Relaxed structures: P4/nmm PbClF(001) on P4/nmm BiOI(001)

1 cell of PbClF(001) on 1 of BiOI(001), with [010] along [100]; the film is strained by −2.3% and −2.3% in the plane and +3.2% along its normal. The learned potential PET-MAD placed the film on the substrate, for up to three pairs of terminations. DFT then relaxed up to 6 Å on each side of the interface, with the rest of the substrate held and the rest of the film rigid, and the same atoms of each slab alone.

The interface (4 Bi, 6 Cl, 6 F, 4 I, 4 O and 6 Pb atoms), relaxed in r2SCAN+rVV10:
30
Lattice="3.9947 0 0 0 3.9947 0 0 0 51.84" pbc="T T F"
I 1.996 0.003 6.806
Bi 3.992 1.995 8.664
O 0 0 9.882
O 1.997 1.996 9.881
Bi 1.997 0 11.101
I 0 1.997 12.944
I 1.997 0 16.046
Bi 0 1.997 17.889
O 0.001 0 19.107
O 1.997 1.995 19.107
Bi 1.998 3.993 20.319
I 0 1.995 22.15
Cl 1.997 0.001 24.842
Pb 3.994 1.998 25.947
F 3.993 0 27.469
F 1.996 1.998 27.469
Pb 1.996 0.001 28.981
Cl 3.993 1.998 30.084
Cl 1.995 0 32.265
Pb 3.993 1.998 33.36
F 3.994 0.002 34.889
F 1.994 1.997 34.882
Pb 1.996 0.001 36.411
Cl 3.993 1.998 37.508
Cl 1.995 0 39.689
Pb 3.994 2 40.803
F 0.002 0.004 42.337
F 1.998 2.002 42.324
Pb 1.992 3.994 43.867
Cl 3.991 2.004 45.013

The strained slab of P4/nmm PbClF(001) alone (6 Cl, 6 F and 6 Pb atoms), relaxed in r2SCAN+rVV10:
18
Lattice="3.9947 0 0 0 3.9947 0 0 0 33.6" pbc="T T F"
Cl 1.989 3.993 6.711
Pb 3.988 1.996 7.85
F 3.993 0.003 9.368
F 1.994 1.999 9.369
Pb 1.995 0.001 10.889
Cl 3.991 1.998 11.995
Cl 1.993 3.994 14.176
Pb 3.991 1.998 15.271
F 3.992 0.001 16.8
F 1.993 1.996 16.793
Pb 1.994 0 18.322
Cl 3.991 1.998 19.419
Cl 1.993 3.994 21.6
Pb 3.992 1.999 22.714
F 0 0.003 24.248
F 1.996 2.001 24.235
Pb 1.99 3.994 25.777
Cl 3.989 2.003 26.924
